Relaxed structures: Im-3m Nb(110) on P-3m1 HfS2(0001)

9 cells of Nb(110) on 6 of HfS2(0001), with [3-3-1] along [11-20]; the film is strained by +2.5% and −3.3% in the plane and +0.3% along its normal. The learned potential PET-MAD placed the film on the substrate, for up to three pairs of terminations. DFT then relaxed up to 6 Å on each side of the interface, with the rest of the substrate held and the rest of the film rigid, and the same atoms of each slab alone.

The interface (Hf24Nb45S48), relaxed in r2SCAN+rVV10:
117
Lattice="-7.2596 0 0 1.8149 -9.4306 0 0 0 44.8" pbc="T T F"
S -3.632 -8.391 6.555
S -0.002 -8.391 6.555
S -5.446 -5.247 6.555
S -1.817 -5.247 6.555
S -3.632 -2.104 6.555
S -0.002 -2.104 6.555
Hf -3.635 -6.301 7.991
Hf -0.005 -6.301 7.991
Hf -5.45 -3.157 7.991
Hf -1.82 -3.157 7.991
Hf -3.635 -0.014 7.991
Hf -0.005 -0.014 7.991
S -5.448 -7.342 9.425
S -1.818 -7.342 9.425
S -3.633 -4.199 9.425
S -0.003 -4.199 9.425
S -5.448 -1.055 9.425
S -1.818 -1.055 9.425
S -3.63 -8.383 12.436
S 0 -8.383 12.436
S -5.445 -5.239 12.436
S -1.815 -5.239 12.436
S -3.63 -2.096 12.436
S 0 -2.096 12.436
Hf -3.63 -6.287 13.872
Hf 0 -6.287 13.872
Hf -5.445 -3.144 13.872
Hf -1.815 -3.144 13.872
Hf -3.63 0 13.872
Hf 0 0 13.872
S -5.445 -7.335 15.308
S -1.815 -7.335 15.308
S -3.63 -4.191 15.308
S 0 -4.191 15.308
S -5.445 -1.048 15.308
S -1.815 -1.048 15.308
S -3.63 -8.383 18.321
S 0 -8.383 18.321
S -5.445 -5.239 18.321
S -1.815 -5.239 18.321
S -3.63 -2.096 18.321
S 0 -2.096 18.321
Hf -3.63 -6.287 19.757
Hf 0 -6.287 19.757
Hf -5.445 -3.144 19.757
Hf -1.815 -3.144 19.757
Hf -3.63 0 19.757
Hf 0 0 19.757
S -5.445 -7.335 21.193
S -1.815 -7.335 21.193
S -3.63 -4.191 21.193
S 0 -4.191 21.193
S -5.445 -1.048 21.193
S -1.815 -1.048 21.193
S -3.524 -8.473 24.018
S -0.085 -8.346 24.143
S -5.404 -5.078 24.185
S -1.68 -5.029 24.181
S -3.541 -2.183 24.421
S 0.056 -2.234 24.372
Hf -3.509 -6.293 25.219
Hf -5.438 -9.417 25.278
Hf 0.06 -6.221 25.479
Hf -3.692 -0.106 25.75
Hf -5.302 -3.127 25.962
Hf -1.76 -3.006 26.073
S -1.865 -7.266 26.854
S -5.272 -7.261 26.967
S -3.438 -4.605 27.082
S -5.721 -0.9 27.114
S -1.633 -0.591 27.074
S 0.092 -4.357 27.209
Nb -5.441 -8.928 28.899
Nb -3.503 -6.78 28.87
Nb -6.696 -2.61 28.942
Nb -0.871 -7.899 28.987
Nb 1.036 -5.852 28.968
Nb -1.597 -4.659 29.057
Nb -4.186 -3.601 29.148
Nb -2.067 -1.638 29.184
Nb -4.605 -0.5 29.227
Nb -5.805 -7.349 31.311
Nb -1.175 -6.308 31.31
Nb -3.843 -5.278 31.324
Nb -0.496 -9.416 31.395
Nb -3.15 -8.334 31.361
Nb -6.435 -4.217 31.374
Nb -1.776 -3.189 31.412
Nb -6.982 -1.04 31.397
Nb -4.382 -2.087 31.466
Nb -5.485 -8.924 33.683
Nb -0.847 -7.876 33.683
Nb -3.469 -6.829 33.683
Nb -6.09 -5.781 33.683
Nb -1.452 -4.733 33.683
Nb -4.074 -3.685 33.683
Nb -6.695 -2.637 33.683
Nb -2.057 -1.589 33.683
Nb -4.679 -0.541 33.683
Nb -3.166 -8.401 36.029
Nb -5.787 -7.354 36.029
Nb -1.149 -6.306 36.029
Nb -3.771 -5.258 36.029
Nb -6.392 -4.21 36.029
Nb -1.754 -3.162 36.029
Nb -4.376 -2.114 36.029
Nb -6.997 -1.066 36.029
Nb -2.359 -0.019 36.029
Nb -5.483 -8.929 38.262
Nb -0.845 -7.881 38.262
Nb -3.466 -6.833 38.262
Nb -6.088 -5.785 38.262
Nb -1.45 -4.737 38.262
Nb -4.071 -3.69 38.262
Nb -6.693 -2.642 38.262
Nb -2.055 -1.594 38.262
Nb -4.676 -0.546 38.262

The strained slab of Im-3m Nb(110) alone (Nb45), relaxed in r2SCAN+rVV10:
45
Lattice="-7.2596 0 0 1.8149 -9.4306 0 0 0 22.4" pbc="T T F"
Nb -5.458 -8.923 6.623
Nb -0.813 -7.875 6.618
Nb -3.434 -6.828 6.624
Nb -6.06 -5.779 6.62
Nb -1.419 -4.731 6.62
Nb -4.04 -3.685 6.623
Nb -6.668 -2.637 6.622
Nb -2.025 -1.587 6.619
Nb -4.645 -0.539 6.624
Nb -3.137 -8.393 8.859
Nb -5.759 -7.345 8.859
Nb -1.119 -6.297 8.858
Nb -3.74 -5.249 8.859
Nb -6.363 -4.202 8.859
Nb -1.724 -3.153 8.86
Nb -4.346 -2.105 8.86
Nb -6.97 -1.058 8.859
Nb -2.33 -0.009 8.859
Nb -5.457 -8.913 11.203
Nb -0.819 -7.865 11.203
Nb -3.441 -6.817 11.203
Nb -6.062 -5.769 11.203
Nb -1.424 -4.722 11.203
Nb -4.046 -3.674 11.203
Nb -6.667 -2.626 11.203
Nb -2.029 -1.578 11.203
Nb -4.651 -0.53 11.203
Nb -3.138 -8.39 13.549
Nb -5.76 -7.342 13.549
Nb -1.121 -6.294 13.549
Nb -3.743 -5.247 13.549
Nb -6.364 -4.199 13.549
Nb -1.726 -3.151 13.549
Nb -4.348 -2.103 13.549
Nb -6.969 -1.055 13.549
Nb -2.331 -0.007 13.549
Nb -5.455 -8.918 15.782
Nb -0.817 -7.87 15.782
Nb -3.438 -6.822 15.782
Nb -6.06 -5.774 15.782
Nb -1.422 -4.726 15.782
Nb -4.043 -3.679 15.782
Nb -6.665 -2.631 15.782
Nb -2.027 -1.583 15.782
Nb -4.648 -0.535 15.782
